Relaxed crystal structures

Tm4PtGe3 (Pmm2), relaxed in r2SCAN:
{"group": "Pmm2", "cell": {"a": 3.996, "b": 4.084, "c": 10.608}, "sites": [["Tm", "1a", 0, 0, 0], ["Tm", "1b", 0, 0.5, 0.4905], ["Tm", "1c", 0.5, 0, 0.7171], ["Tm", "1d", 0.5, 0.5, 0.2202], ["Pt", "1a", 0, 0, 0.2679], ["Ge", "1b", 0, 0.5, 0.7686], ["Ge", "1c", 0.5, 0, 0.443], ["Ge", "1d", 0.5, 0.5, 0.9367]]}
